Relaxed surfaces of Cd7Te4Sb2 (C2/c)

Miller indices refer to the conventional cell with roughly a = 6.6 Å, b = 6.6 Å, c = 38.8 Å, beta = 90.2°. A slab's termination, or an adsorbate's site, needn't be the most stable one. Unless it was free, the lattice is the bulk crystal's, which may come from another functional.

A (110) slab (42 Cd, 12 Sb and 24 Te atoms), relaxed in r2SCAN+rVV10:
78
Lattice="4.6916 0 0 -0.0881 38.7546 0 0 0 26.5888" pbc="T T F"
Sb 1.169 1.585 6.988
Sb 1.126 21.222 7.046
Te 1.154 7.97 7.234
Te 1.14 14.287 7.209
Te 1.097 33.881 7.209
Te 1.111 27.548 7.275
Cd 3.427 38.672 7.527
Cd 3.472 19.989 7.736
Cd 3.515 2.94 8.027
Cd 3.5 9.219 8.079
Cd 3.486 15.525 8.093
Cd 3.457 26.313 8.141
Cd 3.443 32.657 8.074
Cd 1.128 19.21 9.379
Cd 1.12 22.631 9.465
Cd 1.17 0.381 9.643
Cd 1.145 12.906 9.635
Cd 1.089 35.365 9.592
Cd 1.159 6.583 9.657
Cd 1.107 28.97 9.679
Sb 3.435 36.983 9.725
Sb 3.475 17.699 9.828
Te 3.506 4.968 9.899
Te 3.491 11.309 9.893
Te 3.465 24.198 9.931
Te 3.451 30.571 9.904
Te 1.138 14.511 11.997
Sb 1.128 21.1 11.976
Te 1.098 33.821 12.013
Sb 1.171 1.734 12.103
Te 1.153 8.102 12.067
Te 1.113 27.412 12.078
Cd 3.43 38.501 12.095
Cd 3.498 9.703 12.235
Cd 3.474 19.574 12.25
Cd 3.444 32.23 12.204
Cd 3.516 3.357 12.254
Cd 3.483 16.102 12.266
Cd 3.46 25.81 12.27
Cd 1.145 12.934 14.319
Cd 1.13 19.17 14.339
Cd 1.121 22.642 14.322
Cd 1.088 35.387 14.335
Cd 1.16 6.514 14.385
Cd 1.106 29.041 14.354
Cd 1.174 0.243 14.494
Te 3.491 11.332 14.511
Te 3.451 30.642 14.521
Sb 3.433 37.01 14.486
Te 3.506 4.923 14.575
Sb 3.477 17.644 14.612
Te 3.466 24.233 14.591
Te 1.153 8.173 16.685
Te 1.139 14.546 16.657
Te 1.113 27.435 16.695
Te 1.098 33.776 16.69
Sb 1.129 21.045 16.761
Sb 1.169 1.761 16.864
Cd 3.498 9.774 16.91
Cd 3.445 32.161 16.932
Cd 3.434 38.363 16.946
Cd 3.515 3.379 16.997
Cd 3.46 25.838 16.953
Cd 3.484 16.113 17.123
Cd 3.476 19.534 17.21
Cd 1.147 12.431 18.448
Cd 1.162 6.087 18.515
Cd 1.118 23.219 18.496
Cd 1.104 29.525 18.51
Cd 1.089 35.804 18.561
Cd 1.132 18.755 18.853
Cd 1.177 0.072 19.061
Te 3.493 11.196 19.314
Te 3.507 4.863 19.379
Te 3.465 24.457 19.38
Te 3.45 30.774 19.354
Sb 3.478 17.522 19.543
Sb 3.435 37.159 19.6

A (11-1) slab (42 Cd, 12 Sb and 24 Te atoms), relaxed in r2SCAN+rVV10 with the first 34 atoms held:
78
Lattice="4.6916 0 0 -0.0873 39.027 0 0 0 29.5094" pbc="T T F"
Te 1.087 34.274 11.849
Cd 1.186 13.184 12.03
Cd 3.433 32.704 12.085
Te 3.528 11.607 12.216
Te 1.077 27.973 12.634
Cd 1.173 6.876 12.766
Cd 3.419 26.396 12.821
Te 3.518 5.306 13.002
Cd 1.173 0.588 13.365
Sb 0.886 21.654 13.385
Cd 3.273 20.125 13.566
Cd 3.459 16.614 13.982
Cd 1.085 36.125 13.967
Sb 3.432 37.745 14.037
Te 1.137 15.037 14.172
Te 3.432 31.403 14.598
Cd 3.519 10.308 14.733
Cd 1.087 29.826 14.776
Te 1.174 8.73 14.912
Te 3.469 25.097 15.337
Sb 1.174 2.389 15.472
Cd 3.521 4.008 15.543
Cd 1.147 23.52 15.527
Cd 1.333 20.009 15.944
Cd 3.521 0.519 16.144
Sb 3.72 18.48 16.124
Te 1.088 34.828 16.508
Cd 1.187 13.737 16.689
Cd 3.433 33.257 16.744
Te 3.528 12.161 16.875
Te 1.078 28.527 17.293
Cd 1.173 7.43 17.425
Cd 3.42 26.95 17.48
Te 3.519 5.86 17.661
Te 1.087 33.695 6.945
Te 1.091 27.528 7.79
Cd 3.433 32.558 7.922
Sb 1.227 21.21 8.437
Sb 3.436 37.103 8.726
Cd 3.434 26.353 8.756
Cd 3.58 19.991 9.139
Cd 1.09 38.648 9.061
Cd 1.094 35.322 9.215
Te 1.126 14.229 9.416
Cd 3.461 15.598 10.044
Te 3.434 30.786 10.035
Te 1.172 7.897 10.144
Cd 1.089 29.148 10.057
Cd 3.517 9.263 10.747
Sb 1.185 1.775 10.786
Cd 1.161 22.807 10.757
Te 3.489 24.476 10.777
Cd 1.274 19.507 10.982
Cd 3.434 38.174 11.299
Cd 3.531 3.066 11.393
Sb 3.638 17.98 11.46
Sb 0.968 22.153 18.05
Cd 1.074 37.067 18.116
Cd 1.172 1.96 18.21
Cd 3.332 20.627 18.527
Te 1.117 15.658 18.732
Sb 3.421 38.359 18.723
Cd 3.445 17.327 18.753
Cd 1.089 30.87 18.762
Te 3.434 32.237 19.366
Te 1.172 9.348 19.474
Cd 3.517 10.986 19.452
Cd 1.145 24.536 19.465
Te 3.48 25.904 20.094
Cd 3.512 4.812 20.294
Cd 3.516 1.486 20.448
Cd 1.025 20.143 20.37
Sb 1.17 3.031 20.783
Cd 1.172 13.781 20.753
Sb 3.379 18.924 21.072
Cd 1.173 7.576 21.587
Te 3.515 12.605 21.719
Te 3.519 6.439 22.565

A (001) slab (28 Cd, 8 Sb and 16 Te atoms), relaxed in r2SCAN+rVV10 with the first 40 atoms held:
52
Lattice="6.6355 0 0 0 6.6343 0 0 0 53.1345" pbc="T T F"
Te 5.002 3.28 11.953
Te 1.684 6.597 11.953
Cd 0.031 1.628 13.541
Cd 3.349 4.945 13.541
Te 1.696 3.28 15.128
Te 5.014 6.597 15.128
Cd 3.358 1.619 16.716
Cd 0.04 4.937 16.716
Te 4.982 3.313 18.303
Te 1.665 6.63 18.303
Cd 6.622 1.67 19.891
Cd 3.305 4.987 19.891
Sb 1.831 3.144 21.492
Sb 5.149 6.462 21.492
Cd 3.462 1.516 23.031
Cd 0.144 4.833 23.031
Cd 6.491 1.801 23.427
Cd 3.174 5.119 23.427
Sb 1.487 0.173 24.967
Sb 4.804 3.49 24.967
Cd 3.331 1.648 26.567
Cd 0.013 4.965 26.567
Te 4.971 0.004 28.156
Te 1.653 3.322 28.156
Cd 6.595 1.698 29.743
Cd 3.277 5.015 29.743
Te 1.622 0.037 31.331
Te 4.94 3.354 31.331
Cd 3.287 1.689 32.918
Cd 6.604 5.006 32.918
Te 4.951 0.037 34.505
Te 1.634 3.354 34.505
Cd 6.614 1.698 36.093
Cd 3.296 5.015 36.093
Te 1.602 0.004 37.68
Te 4.92 3.322 37.68
Cd 3.242 1.648 39.269
Cd 6.56 4.965 39.269
Sb 5.087 0.173 40.869
Sb 1.769 3.49 40.869
Cd 0.028 1.621 8.664
Te 1.893 3.488 8.695
Te 4.796 6.39 8.695
Cd 3.344 1.62 10.336
Cd 0.026 4.937 10.336
Cd 4.189 4.371 41.964
Cd 0.641 1.291 42.144
Cd 3.599 1.177 43.16
Cd 0.502 4.726 43.17
Sb 5.19 3.112 44.449
Sb 1.373 0.282 44.763
Cd 3.317 5.022 44.854

A (111) slab (42 Cd, 12 Sb and 24 Te atoms), relaxed in r2SCAN+rVV10 with the first 30 atoms held:
78
Lattice="4.6916 0 0 -0.0889 39.0481 0 0 0 28.3548" pbc="T T F"
Sb 3.718 18.23 11.663
Sb 1.173 2.185 11.846
Cd 1.331 19.758 11.852
Cd 3.519 0.209 12.053
Cd 3.52 3.741 12.301
Cd 1.145 23.267 12.286
Te 3.466 24.844 12.478
Te 1.172 8.477 12.815
Cd 3.518 10.052 13.018
Cd 1.084 29.571 13.061
Te 3.43 31.145 13.264
Te 1.135 14.778 13.602
Cd 3.457 16.355 13.794
Cd 1.082 35.881 13.778
Cd 1.172 0.365 14.027
Cd 3.271 19.864 14.227
Sb 3.429 37.437 14.233
Sb 0.884 21.392 14.417
Te 3.518 5.034 14.8
Cd 1.172 6.615 14.945
Cd 3.418 26.132 15
Te 1.076 27.708 15.195
Te 3.527 11.34 15.54
Cd 1.185 12.916 15.736
Cd 3.431 32.433 15.79
Te 1.085 34.014 15.936
Sb 3.718 17.656 16.319
Sb 1.173 1.611 16.503
Cd 1.332 19.184 16.509
Cd 3.431 38.683 16.709
Sb 1.174 2.624 6.679
Cd 3.52 0.955 7.185
Te 3.515 25.711 7.653
Cd 3.52 3.907 7.935
Te 1.167 8.888 7.966
Cd 1.176 24.36 8.29
Te 3.445 31.889 8.419
Te 1.135 15.151 8.721
Cd 3.512 10.058 8.914
Cd 1.099 30.529 9.056
Cd 1.173 1.404 9.24
Sb 3.43 38.189 9.35
Cd 3.467 16.32 9.655
Sb 1.098 21.974 9.682
Cd 1.085 36.754 9.719
Cd 3.456 20.622 9.889
Te 3.516 5.597 10.134
Cd 1.169 7.264 10.247
Cd 3.465 26.643 10.296
Te 1.117 28.238 10.598
Te 3.508 11.94 10.938
Cd 1.163 13.568 11.046
Cd 3.437 32.89 11.036
Te 1.091 34.509 11.323
Cd 3.519 3.175 16.988
Cd 1.143 22.597 16.977
Te 3.477 24.207 17.051
Te 1.17 7.946 17.418
Cd 3.515 9.544 17.753
Cd 1.085 28.921 17.771
Te 3.43 30.538 17.852
Te 1.13 14.3 18.161
Cd 1.084 35.381 18.443
Cd 1.085 38.531 18.461
Cd 3.459 15.883 18.617
Cd 1.173 5.604 18.908
Cd 3.533 19.241 19.031
Cd 3.429 26.099 19.074
Sb 1.199 20.864 19.156
Sb 3.431 37.113 19.23
Te 3.519 4.258 19.565
Cd 1.169 11.982 19.669
Cd 3.43 32.526 19.799
Te 1.085 27.252 20.021
Te 3.512 10.626 20.327
Cd 1.162 18.337 20.661
Te 1.084 33.692 20.704
Sb 3.504 16.98 21.182
